Relaxed crystal structures

Cs2LiSb (Cmcm), relaxed in r2SCAN+rVV10:
{"group": "Cmcm", "cell": {"a": 11.62, "b": 8.763, "c": 6.689}, "sites": [["Cs", "8g", 0.1668, 0.3619, 0.25], ["Li", "4a", 0, 0, 0], ["Sb", "4c", 0, 0.7622, 0.25]]}

K2LiSb (Cmcm), relaxed in r2SCAN+rVV10:
{"group": "Cmcm", "cell": {"a": 10.46, "b": 8.587, "c": 6.223}, "sites": [["K", "8g", 0.168, 0.3667, 0.25], ["Li", "4a", 0, 0, 0], ["Sb", "4c", 0, 0.7475, 0.25]]}

K2NaSb (Cmcm), relaxed in r2SCAN+rVV10:
{"group": "Cmcm", "cell": {"a": 10.442, "b": 9.213, "c": 6.417}, "sites": [["K", "8g", 0.1681, 0.3679, 0.25], ["Na", "4a", 0, 0, 0], ["Sb", "4c", 0, 0.7249, 0.25]]}

Cs2NaSb (Cmcm), relaxed in r2SCAN+rVV10:
{"group": "Cmcm", "cell": {"a": 11.611, "b": 9.556, "c": 6.775}, "sites": [["Cs", "8g", 0.1678, 0.3702, 0.25], ["Na", "4a", 0, 0, 0], ["Sb", "4c", 0, 0.7399, 0.25]]}

Cs2NaSb (Fm-3m), relaxed in r2SCAN+rVV10:
{"group": "Fm-3m", "cell": {"a": 9.001}, "sites": [["Cs", "8c", 0.25, 0.25, 0.25], ["Na", "4b", 0.5, 0.5, 0.5], ["Sb", "4a", 0, 0, 0]]}

CsLi2Sb (Fm-3m), relaxed in r2SCAN+rVV10:
{"group": "Fm-3m", "cell": {"a": 7.641}, "sites": [["Li", "8c", 0.25, 0.25, 0.25], ["Cs", "4b", 0.5, 0.5, 0.5], ["Sb", "4a", 0, 0, 0]]}

CsLi2Sb (Pmmn), relaxed in r2SCAN+rVV10:
{"group": "Pmmn", "origin": 2, "cell": {"a": 4.794, "b": 7.475, "c": 6.993}, "sites": [["Cs", "2a", 0.25, 0.25, 0.1007], ["Li", "4e", 0.25, 0.0634, 0.5805], ["Sb", "2b", 0.25, 0.75, 0.3615]]}
